Relaxed structures: Pm-3m MgPd(100) on I4/mcm BaTe2(112)

15 cells of MgPd(100) on 2 of BaTe2(112), with [012] along [11-1]; the film is strained by −3.3% and −3.5% in the plane and +5.8% along its normal. The learned potential PET-MAD placed the film on the substrate, for up to three pairs of terminations. DFT then relaxed up to 6 Å on each side of the interface, with the rest of the substrate held and the rest of the film rigid, and the same atoms of each slab alone.

The interface (28 Ba, 60 Mg, 60 Pd and 56 Te atoms), relaxed in r2SCAN+rVV10:
204
Lattice="6.7786 0 0 0 20.3824 0 0 0 48" pbc="T T F"
Te 5.68 7.645 6.564
Te 5.68 17.836 6.564
Te 4.517 1.152 7.487
Te 4.516 3.946 7.487
Te 4.517 11.343 7.487
Te 4.516 14.137 7.487
Ba 1.087 5.148 7.632
Ba 1.089 10.141 7.634
Ba 1.087 15.339 7.632
Ba 1.089 20.332 7.634
Te 3.592 7.648 8.389
Te 3.592 17.839 8.389
Te 1.753 2.55 9.94
Te 1.753 12.741 9.94
Ba 4.125 0.016 10.88
Ba 4.123 5.083 10.879
Te 0.747 6.253 10.904
Te 0.749 9.028 10.905
Ba 4.125 10.207 10.88
Ba 4.123 15.274 10.879
Te 0.747 16.444 10.904
Te 0.749 19.22 10.905
Te 6.461 2.548 11.812
Te 6.461 12.739 11.812
Te 4.729 7.643 13.331
Te 4.729 17.835 13.331
Ba 0.291 0 14.252
Te 3.68 1.152 14.252
Te 3.68 3.944 14.252
Ba 0.291 5.096 14.252
Ba 0.291 10.191 14.252
Te 3.68 11.343 14.252
Te 3.68 14.135 14.252
Ba 0.291 15.287 14.252
Te 2.631 7.643 15.172
Te 2.631 17.835 15.172
Te 0.899 2.548 16.691
Te 0.899 12.739 16.691
Ba 3.239 0 17.612
Ba 3.239 5.096 17.612
Te 6.628 6.247 17.612
Te 6.628 9.04 17.612
Ba 3.239 10.191 17.612
Ba 3.239 15.287 17.612
Te 6.628 16.439 17.612
Te 6.628 19.231 17.612
Te 5.579 2.548 18.533
Te 5.579 12.739 18.533
Te 3.847 7.643 20.052
Te 3.847 17.835 20.052
Ba 6.187 0 20.973
Te 2.798 1.152 20.973
Te 2.798 3.944 20.973
Ba 6.187 5.096 20.973
Ba 6.187 10.191 20.973
Te 2.798 11.343 20.973
Te 2.798 14.135 20.973
Ba 6.187 15.287 20.973
Te 1.748 7.643 21.893
Te 1.748 17.835 21.893
Te 0.017 2.548 23.412
Te 0.017 12.739 23.412
Ba 2.535 5.276 24.323
Te 5.919 6.211 24.253
Te 5.769 8.988 24.314
Ba 2.417 10.096 24.299
Te 5.47 19.178 24.292
Ba 2.136 15.338 24.406
Te 5.534 16.39 24.352
Ba 2.074 20.204 24.451
Te 4.402 2.493 24.834
Te 4.528 12.606 25.115
Ba 6.148 4.259 27.252
Ba 6.225 10.643 27.427
Te 2.677 17.853 27.448
Ba 4.615 0.355 27.475
Ba 4.476 14.941 27.603
Te 3.961 6.955 27.681
Te 1.272 1.298 27.782
Te 2.745 4.071 27.751
Te 2.883 10.752 27.762
Te 0.653 7.303 28.297
Te 0.875 13.907 28.261
Te 6.221 17.917 28.382
Pd 1.361 5.049 29.943
Pd 1.521 18.595 29.938
Pd 0.029 2.241 30.025
Pd 4.122 3.615 30.012
Pd 5.448 6.416 29.956
Pd 2.796 7.784 29.963
Pd 1.499 11.796 29.985
Pd 0.035 15.849 30.015
Pd 4.087 17.316 29.978
Pd 2.763 0.918 30.085
Pd 0.106 9.144 30.144
Pd 4.175 10.478 30.095
Pd 5.584 13.143 30.053
Pd 2.741 14.535 30.132
Pd 5.576 19.941 30.163
Mg 4.816 1.635 31.649
Mg 2.078 3.004 31.585
Mg 6.158 4.348 31.572
Mg 3.439 5.71 31.561
Mg 0.748 7.048 31.617
Mg 4.826 8.418 31.632
Mg 3.497 12.502 31.635
Mg 4.826 15.231 31.612
Mg 2.093 16.598 31.624
Mg 6.199 17.897 31.633
Mg 0.788 0.248 31.665
Mg 2.139 9.793 31.662
Mg 6.217 11.164 31.677
Mg 0.754 13.837 31.677
Mg 3.487 19.293 31.659
Pd 2.788 0.974 33.289
Pd 0.085 2.314 33.285
Pd 4.129 3.685 33.264
Pd 1.43 5.021 33.255
Pd 5.491 6.376 33.262
Pd 2.786 7.733 33.256
Pd 0.084 9.09 33.304
Pd 4.164 10.465 33.305
Pd 1.461 11.826 33.307
Pd 5.506 13.191 33.326
Pd 2.804 14.547 33.294
Pd 0.081 15.888 33.303
Pd 4.153 17.255 33.297
Pd 1.438 18.61 33.293
Pd 5.519 19.971 33.31
Mg 0.765 0.276 34.975
Mg 4.827 1.642 34.965
Mg 2.114 2.999 34.966
Mg 6.18 4.349 34.956
Mg 3.466 5.708 34.958
Mg 0.758 7.052 34.954
Mg 4.823 8.411 34.964
Mg 2.121 9.772 34.969
Mg 6.194 11.138 34.979
Mg 3.476 12.501 34.981
Mg 0.768 13.858 34.976
Mg 4.827 15.224 34.986
Mg 2.119 16.579 34.976
Mg 6.185 17.933 34.969
Mg 3.471 19.302 34.969
Pd 2.795 0.951 36.661
Pd 0.084 2.309 36.661
Pd 4.151 3.668 36.661
Pd 1.439 5.027 36.661
Pd 5.506 6.386 36.661
Pd 2.795 7.745 36.661
Pd 0.084 9.104 36.661
Pd 4.151 10.463 36.661
Pd 1.439 11.821 36.661
Pd 5.506 13.18 36.661
Pd 2.795 14.539 36.661
Pd 0.084 15.898 36.661
Pd 4.151 17.257 36.661
Pd 1.439 18.616 36.661
Pd 5.506 19.974 36.661
Mg 0.76 0.271 38.296
Mg 4.828 1.63 38.296
Mg 2.116 2.989 38.296
Mg 6.183 4.348 38.296
Mg 3.472 5.707 38.296
Mg 0.76 7.066 38.296
Mg 4.828 8.424 38.296
Mg 2.116 9.783 38.296
Mg 6.183 11.142 38.296
Mg 3.472 12.501 38.296
Mg 0.76 13.86 38.296
Mg 4.828 15.218 38.296
Mg 2.116 16.577 38.296
Mg 6.183 17.936 38.296
Mg 3.472 19.295 38.296
Pd 2.795 0.952 39.987
Pd 0.083 2.31 39.987
Pd 4.15 3.669 39.987
Pd 1.439 5.028 39.987
Pd 5.506 6.387 39.987
Pd 2.795 7.746 39.987
Pd 0.083 9.104 39.987
Pd 4.15 10.463 39.987
Pd 1.439 11.822 39.987
Pd 5.506 13.181 39.987
Pd 2.795 14.54 39.987
Pd 0.083 15.899 39.987
Pd 4.15 17.257 39.987
Pd 1.439 18.616 39.987
Pd 5.506 19.975 39.987
Mg 0.759 0.275 41.549
Mg 4.826 1.634 41.549
Mg 2.115 2.992 41.549
Mg 6.182 4.351 41.549
Mg 3.47 5.71 41.549
Mg 0.759 7.069 41.549
Mg 4.826 8.428 41.549
Mg 2.115 9.787 41.549
Mg 6.182 11.145 41.549
Mg 3.47 12.504 41.549
Mg 0.759 13.863 41.549
Mg 4.826 15.222 41.549
Mg 2.115 16.581 41.549
Mg 6.182 17.939 41.549
Mg 3.47 19.298 41.549

The strained slab of Pm-3m MgPd(100) alone (60 Mg and 60 Pd atoms), relaxed in r2SCAN+rVV10:
120
Lattice="6.7786 0 0 0 20.3824 0 0 0 25.6" pbc="T T F"
Pd 2.801 0.94 7.012
Pd 0.089 2.299 7.012
Pd 4.157 3.657 7.012
Pd 1.445 5.016 7.012
Pd 5.513 6.375 7.012
Pd 2.8 7.734 7.012
Pd 0.09 9.093 7.012
Pd 4.157 10.451 7.011
Pd 1.445 11.81 7.011
Pd 5.512 13.169 7.011
Pd 2.801 14.527 7.011
Pd 0.089 15.887 7.012
Pd 4.157 17.245 7.012
Pd 1.445 18.604 7.012
Pd 5.512 19.963 7.012
Mg 0.767 0.26 8.536
Mg 4.835 1.619 8.537
Mg 2.123 2.978 8.537
Mg 6.19 4.337 8.537
Mg 3.479 5.696 8.536
Mg 0.767 7.054 8.537
Mg 4.834 8.413 8.536
Mg 2.123 9.772 8.537
Mg 6.19 11.131 8.537
Mg 3.479 12.489 8.537
Mg 0.768 13.848 8.536
Mg 4.835 15.207 8.537
Mg 2.123 16.566 8.536
Mg 6.19 17.925 8.537
Mg 3.479 19.283 8.537
Pd 2.801 0.94 10.241
Pd 0.09 2.298 10.241
Pd 4.157 3.657 10.241
Pd 1.446 5.016 10.241
Pd 5.512 6.375 10.241
Pd 2.801 7.734 10.241
Pd 0.089 9.092 10.241
Pd 4.157 10.451 10.241
Pd 1.445 11.81 10.242
Pd 5.513 13.169 10.241
Pd 2.801 14.528 10.241
Pd 0.09 15.886 10.241
Pd 4.157 17.245 10.241
Pd 1.446 18.604 10.241
Pd 5.513 19.963 10.241
Mg 0.768 0.26 11.899
Mg 4.835 1.619 11.899
Mg 2.123 2.978 11.899
Mg 6.19 4.337 11.899
Mg 3.479 5.696 11.899
Mg 0.767 7.054 11.899
Mg 4.835 8.413 11.899
Mg 2.123 9.772 11.899
Mg 6.19 11.131 11.899
Mg 3.479 12.49 11.899
Mg 0.767 13.849 11.899
Mg 4.835 15.207 11.899
Mg 2.123 16.566 11.899
Mg 6.19 17.925 11.899
Mg 3.479 19.284 11.899
Pd 2.801 0.94 13.596
Pd 0.09 2.298 13.596
Pd 4.157 3.657 13.596
Pd 1.446 5.016 13.596
Pd 5.513 6.375 13.596
Pd 2.801 7.734 13.596
Pd 0.09 9.092 13.596
Pd 4.157 10.451 13.596
Pd 1.446 11.81 13.596
Pd 5.513 13.169 13.596
Pd 2.801 14.528 13.596
Pd 0.09 15.887 13.596
Pd 4.157 17.245 13.596
Pd 1.446 18.604 13.596
Pd 5.513 19.963 13.596
Mg 0.766 0.26 15.231
Mg 4.834 1.619 15.231
Mg 2.122 2.978 15.231
Mg 6.189 4.337 15.231
Mg 3.478 5.696 15.231
Mg 0.766 7.054 15.231
Mg 4.834 8.413 15.231
Mg 2.122 9.772 15.231
Mg 6.189 11.131 15.231
Mg 3.478 12.49 15.231
Mg 0.766 13.848 15.231
Mg 4.834 15.207 15.231
Mg 2.122 16.566 15.231
Mg 6.189 17.925 15.231
Mg 3.478 19.284 15.231
Pd 2.801 0.94 16.922
Pd 0.089 2.299 16.922
Pd 4.156 3.658 16.922
Pd 1.445 5.017 16.922
Pd 5.512 6.376 16.922
Pd 2.801 7.734 16.922
Pd 0.089 9.093 16.922
Pd 4.156 10.452 16.922
Pd 1.445 11.811 16.922
Pd 5.512 13.17 16.922
Pd 2.801 14.528 16.922
Pd 0.089 15.887 16.922
Pd 4.156 17.246 16.922
Pd 1.445 18.605 16.922
Pd 5.512 19.964 16.922
Mg 0.765 0.264 18.484
Mg 4.832 1.622 18.484
Mg 2.121 2.981 18.484
Mg 6.188 4.34 18.484
Mg 3.477 5.699 18.484
Mg 0.765 7.058 18.484
Mg 4.832 8.416 18.484
Mg 2.121 9.775 18.484
Mg 6.188 11.134 18.484
Mg 3.477 12.493 18.484
Mg 0.765 13.852 18.484
Mg 4.832 15.211 18.484
Mg 2.121 16.57 18.484
Mg 6.188 17.928 18.484
Mg 3.477 19.287 18.484

The interface (28 Ba, 60 Mg, 60 Pd and 56 Te atoms), relaxed in r2SCAN+rVV10:
204
Lattice="6.7786 0 0 0 20.3824 0 0 0 50.4" pbc="T T F"
Te 5.68 7.645 6.938
Te 5.68 17.836 6.938
Te 4.517 1.152 7.862
Te 4.516 3.946 7.862
Te 4.517 11.343 7.862
Te 4.516 14.137 7.862
Ba 1.087 5.148 8.007
Ba 1.089 10.141 8.009
Ba 1.087 15.339 8.007
Ba 1.089 20.332 8.009
Te 3.592 7.648 8.764
Te 3.592 17.839 8.764
Te 1.753 2.55 10.314
Te 1.753 12.741 10.314
Ba 4.125 0.016 11.255
Ba 4.123 5.083 11.254
Te 0.747 6.253 11.279
Te 0.749 9.028 11.28
Ba 4.125 10.207 11.255
Ba 4.123 15.274 11.254
Te 0.747 16.444 11.279
Te 0.749 19.22 11.28
Te 6.461 2.548 12.187
Te 6.461 12.739 12.187
Te 4.729 7.643 13.706
Te 4.729 17.835 13.706
Ba 0.291 0 14.627
Te 3.68 1.152 14.627
Te 3.68 3.944 14.627
Ba 0.291 5.096 14.627
Ba 0.291 10.191 14.627
Te 3.68 11.343 14.627
Te 3.68 14.135 14.627
Ba 0.291 15.287 14.627
Te 2.631 7.643 15.547
Te 2.631 17.835 15.547
Te 0.899 2.548 17.066
Te 0.899 12.739 17.066
Ba 3.239 0 17.987
Ba 3.239 5.096 17.987
Te 6.628 6.247 17.987
Te 6.628 9.04 17.987
Ba 3.239 10.191 17.987
Ba 3.239 15.287 17.987
Te 6.628 16.439 17.987
Te 6.628 19.231 17.987
Te 5.579 2.548 18.908
Te 5.579 12.739 18.908
Te 3.847 7.643 20.427
Te 3.847 17.835 20.427
Ba 6.187 0 21.348
Te 2.798 1.152 21.348
Te 2.798 3.944 21.348
Ba 6.187 5.096 21.348
Ba 6.187 10.191 21.348
Te 2.798 11.343 21.348
Te 2.798 14.135 21.348
Ba 6.187 15.287 21.348
Te 1.748 7.643 22.268
Te 1.748 17.835 22.268
Te 0.017 2.548 23.787
Te 0.017 12.739 23.787
Te 5.67 6.392 24.341
Ba 2.258 10.056 24.649
Te 5.977 16.458 24.645
Ba 2.366 5.148 24.707
Ba 2.563 15.432 24.71
Te 5.94 19.245 24.706
Ba 2.525 20.25 24.75
Te 5.624 9.13 24.779
Te 4.621 12.724 25.66
Te 4.804 2.646 25.825
Te 2.333 7.585 27.214
Te 3.056 17.715 27.188
Ba 5.681 6.323 27.61
Ba 5.799 15.205 28.017
Ba 5.225 20.154 28.092
Ba 3.633 10.699 28.476
Te 2.906 14.066 29.494
Te 2.201 0.68 29.745
Te 6.654 11.94 29.73
Te 0.281 4.361 30.014
Te 0.075 17.814 29.999
Te 5.614 8.42 30.107
Mg 2.225 12.069 31.82
Mg 2.314 18.779 31.829
Mg 1.02 2.327 31.887
Mg 5.069 3.755 32.04
Mg 2.291 5.111 32.027
Mg 6.371 6.44 31.987
Mg 0.94 9.239 31.965
Mg 5.036 10.629 31.98
Mg 0.976 15.986 32.009
Mg 3.706 1.058 32.057
Mg 3.652 7.864 32.068
Mg 6.315 13.308 32.108
Mg 3.655 14.679 32.08
Mg 5.027 17.346 32.089
Mg 6.386 20.017 32.061
Pd 2.948 9.98 33.503
Pd 5.752 1.716 33.594
Pd 2.991 3.092 33.635
Pd 4.342 5.796 33.627
Pd 1.611 7.172 33.605
Pd 2.961 16.745 33.605
Pd 4.314 19.385 33.641
Pd 1.636 0.34 33.691
Pd 0.299 4.423 33.721
Pd 5.722 8.555 33.696
Pd 0.274 11.248 33.694
Pd 4.279 12.605 33.664
Pd 1.601 13.961 33.687
Pd 5.709 15.328 33.664
Pd 0.325 18.052 33.732
Mg 3.678 1.06 35.344
Mg 0.969 2.402 35.346
Mg 5.031 3.762 35.347
Mg 6.372 6.492 35.334
Mg 3.66 7.88 35.306
Mg 0.966 9.211 35.343
Mg 4.999 10.563 35.33
Mg 3.654 14.663 35.338
Mg 2.309 5.14 35.356
Mg 2.29 11.925 35.366
Mg 6.349 13.274 35.365
Mg 0.958 16.006 35.366
Mg 5.027 17.366 35.352
Mg 2.315 18.73 35.386
Mg 6.371 20.075 35.361
Pd 1.634 0.381 37.033
Pd 5.705 1.736 37.003
Pd 2.992 3.097 37.009
Pd 0.276 4.455 37.033
Pd 4.34 5.822 36.993
Pd 1.634 7.177 37
Pd 5.694 8.532 37.027
Pd 2.984 9.887 37.01
Pd 0.264 11.239 37.028
Pd 4.331 12.603 37.015
Pd 1.626 13.966 37.014
Pd 5.692 15.325 37.002
Pd 2.989 16.685 37.008
Pd 0.274 18.043 37.047
Pd 4.346 19.403 37.015
Mg 3.663 1.058 38.713
Mg 0.952 2.416 38.713
Mg 5.019 3.775 38.713
Mg 2.308 5.134 38.713
Mg 6.375 6.493 38.713
Mg 3.663 7.852 38.713
Mg 0.952 9.21 38.713
Mg 5.019 10.569 38.713
Mg 2.308 11.928 38.713
Mg 6.375 13.287 38.713
Mg 3.663 14.646 38.713
Mg 0.952 16.005 38.713
Mg 5.019 17.363 38.713
Mg 2.308 18.722 38.713
Mg 6.375 20.081 38.713
Pd 1.631 0.378 40.337
Pd 5.699 1.737 40.337
Pd 2.987 3.096 40.337
Pd 0.276 4.455 40.337
Pd 4.343 5.813 40.337
Pd 1.631 7.172 40.337
Pd 5.699 8.531 40.337
Pd 2.987 9.89 40.337
Pd 0.276 11.249 40.337
Pd 4.343 12.607 40.337
Pd 1.631 13.966 40.337
Pd 5.699 15.325 40.337
Pd 2.987 16.684 40.337
Pd 0.276 18.043 40.337
Pd 4.343 19.402 40.337
Mg 3.663 1.056 42.03
Mg 0.952 2.415 42.03
Mg 5.019 3.774 42.03
Mg 2.307 5.133 42.03
Mg 6.374 6.492 42.03
Mg 3.663 7.851 42.03
Mg 0.952 9.209 42.03
Mg 5.019 10.568 42.03
Mg 2.307 11.927 42.03
Mg 6.374 13.286 42.03
Mg 3.663 14.645 42.03
Mg 0.952 16.003 42.03
Mg 5.019 17.362 42.03
Mg 2.307 18.721 42.03
Mg 6.374 20.08 42.03
Pd 1.629 0.377 43.546
Pd 5.696 1.736 43.546
Pd 2.985 3.094 43.546
Pd 0.273 4.453 43.546
Pd 4.34 5.812 43.546
Pd 1.629 7.171 43.546
Pd 5.696 8.53 43.546
Pd 2.985 9.889 43.546
Pd 0.273 11.247 43.546
Pd 4.34 12.606 43.546
Pd 1.629 13.965 43.546
Pd 5.696 15.324 43.546
Pd 2.985 16.683 43.546
Pd 0.273 18.041 43.546
Pd 4.34 19.4 43.546

The strained slab of Pm-3m MgPd(100) alone (60 Mg and 60 Pd atoms), relaxed in r2SCAN+rVV10:
120
Lattice="6.7786 0 0 0 20.3824 0 0 0 25.6" pbc="T T F"
Mg 3.663 1.046 6.976
Mg 0.952 2.405 6.976
Mg 5.019 3.764 6.976
Mg 2.307 5.123 6.976
Mg 6.375 6.482 6.976
Mg 3.663 7.84 6.976
Mg 0.952 9.199 6.976
Mg 5.019 10.558 6.976
Mg 2.307 11.917 6.976
Mg 6.375 13.276 6.976
Mg 3.663 14.634 6.976
Mg 0.952 15.993 6.976
Mg 5.019 17.352 6.976
Mg 2.307 18.711 6.976
Mg 6.375 20.07 6.976
Pd 1.63 0.366 8.563
Pd 5.697 1.725 8.563
Pd 2.985 3.084 8.563
Pd 0.274 4.443 8.563
Pd 4.341 5.802 8.563
Pd 1.63 7.161 8.563
Pd 5.697 8.519 8.563
Pd 2.985 9.878 8.563
Pd 0.274 11.237 8.563
Pd 4.341 12.596 8.563
Pd 1.63 13.955 8.563
Pd 5.697 15.314 8.563
Pd 2.985 16.672 8.563
Pd 0.274 18.031 8.563
Pd 4.341 19.39 8.563
Mg 3.663 1.046 10.291
Mg 0.952 2.405 10.291
Mg 5.019 3.763 10.291
Mg 2.307 5.122 10.291
Mg 6.375 6.481 10.291
Mg 3.663 7.84 10.291
Mg 0.952 9.199 10.291
Mg 5.019 10.558 10.291
Mg 2.307 11.916 10.291
Mg 6.375 13.275 10.291
Mg 3.663 14.634 10.291
Mg 0.952 15.993 10.291
Mg 5.019 17.352 10.291
Mg 2.307 18.71 10.291
Mg 6.375 20.069 10.291
Pd 1.63 0.366 11.961
Pd 5.697 1.725 11.961
Pd 2.985 3.084 11.961
Pd 0.274 4.443 11.961
Pd 4.341 5.801 11.961
Pd 1.63 7.16 11.961
Pd 5.697 8.519 11.961
Pd 2.985 9.878 11.961
Pd 0.274 11.237 11.961
Pd 4.341 12.596 11.961
Pd 1.63 13.954 11.961
Pd 5.697 15.313 11.961
Pd 2.985 16.672 11.961
Pd 0.274 18.031 11.961
Pd 4.341 19.39 11.961
Mg 3.663 1.046 13.65
Mg 0.952 2.404 13.65
Mg 5.019 3.763 13.65
Mg 2.307 5.122 13.65
Mg 6.374 6.481 13.65
Mg 3.663 7.84 13.65
Mg 0.952 9.198 13.65
Mg 5.019 10.557 13.65
Mg 2.307 11.916 13.65
Mg 6.374 13.275 13.65
Mg 3.663 14.634 13.65
Mg 0.952 15.993 13.65
Mg 5.019 17.351 13.65
Mg 2.307 18.71 13.65
Mg 6.374 20.069 13.65
Pd 1.631 0.366 15.274
Pd 5.698 1.725 15.274
Pd 2.987 3.084 15.274
Pd 0.275 4.443 15.274
Pd 4.343 5.801 15.274
Pd 1.631 7.16 15.274
Pd 5.698 8.519 15.274
Pd 2.987 9.878 15.274
Pd 0.275 11.237 15.274
Pd 4.343 12.595 15.274
Pd 1.631 13.954 15.274
Pd 5.698 15.313 15.274
Pd 2.987 16.672 15.274
Pd 0.275 18.031 15.274
Pd 4.343 19.39 15.274
Mg 3.663 1.044 16.966
Mg 0.951 2.403 16.966
Mg 5.018 3.762 16.966
Mg 2.307 5.121 16.966
Mg 6.374 6.48 16.966
Mg 3.663 7.838 16.966
Mg 0.951 9.197 16.966
Mg 5.018 10.556 16.966
Mg 2.307 11.915 16.966
Mg 6.374 13.274 16.966
Mg 3.663 14.633 16.966
Mg 0.951 15.991 16.966
Mg 5.018 17.35 16.966
Mg 2.307 18.709 16.966
Mg 6.374 20.068 16.966
Pd 1.629 0.365 18.483
Pd 5.696 1.724 18.483
Pd 2.984 3.082 18.483
Pd 0.273 4.441 18.483
Pd 4.34 5.8 18.483
Pd 1.629 7.159 18.483
Pd 5.696 8.518 18.483
Pd 2.984 9.877 18.483
Pd 0.273 11.235 18.483
Pd 4.34 12.594 18.483
Pd 1.629 13.953 18.483
Pd 5.696 15.312 18.483
Pd 2.984 16.671 18.483
Pd 0.273 18.029 18.483
Pd 4.34 19.388 18.483
